Er2NO (R-3m)

Er2NO was derived from Sc2NO (R-3m; itself a constructed crystal) by replacing Sc by Er.

VASP relaxed the cell in PBEsol, with PBE PAW potentials (N, O, Er), a 520 eV cutoff, Gaussian smearing of 0.1 eV. That geometry also served for r2SCAN+SOC (VASP). A copy was also relaxed with the machine-learned potential SevenNet-l3i5.

Computing times, on virtual CPUs of a shared Intel Xeon server
Method | k-points | One run
PBEsol (VASP) | 14×14×14 | 11 min on 16 CPUs
r2SCAN+SOC (VASP) | 14×14×14 | 67 min on 16 CPUs
r2SCAN (VASP) | 14×14×14 | 23 min on 16 CPUs
SevenNet-l3i5 | n/a | under 1 s on 1 CPU
One run is the wall time to compute the 4-atom cell from scratch, at fixed geometry with those k-points, plus any analysis of its bands, orbitals and charges, which differs between methods.

PBEsol: Without U the 4f levels lie too near the Fermi level. r2SCAN+SOC: Without U the 4f levels lie too near the Fermi level; the spins' axis needn't be the easy one; such a functional's orbital moments tend to be too small, by 30 to 50% in metallic Fe and Co and several times over in CoO; the orbital moments and any gap depend on which of an open shell's states the run finds, which needn't be the lowest. Bulk Er2NO was computed with parallel spins. At its relaxed geometry under PBEsol, one antiparallel start ends about 100 meV per magnetic atom lower, so the moment, gap and stability given are not the ground state's. A review of the runs doubts the spin moment per atom and formation energy from PBEsol (VASP), as the run may have ended in a false, metastable or unconverged electronic or spin state.

The crystal is trigonal, R-3m (No. 166, hexagonal axes), with a = 3.372 Å, c = 16.497 Å. Its sites are N 3b (0, 0, 1/2); O 3a (0, 0, 0); Er 6c (0, 0, 0.2481).

At 0 K, SevenNet-l3i5 finds no imaginary vibration in a supercell of 16 atoms.

Property | PBEsol | r2SCAN+SOC | SevenNet-l3i5
Formation energy (eV/atom) | −2.468 | n/a | −2.416
Spin moment per atom (μB) | 1.28 | 1.37 | n/a
Volume per atom (Å³) | 13.54 | n/a | 13.75
Bulk modulus (GPa) | n/a | n/a | 167

It has no band gap in PBEsol, and the states at the Fermi level are mainly Er f.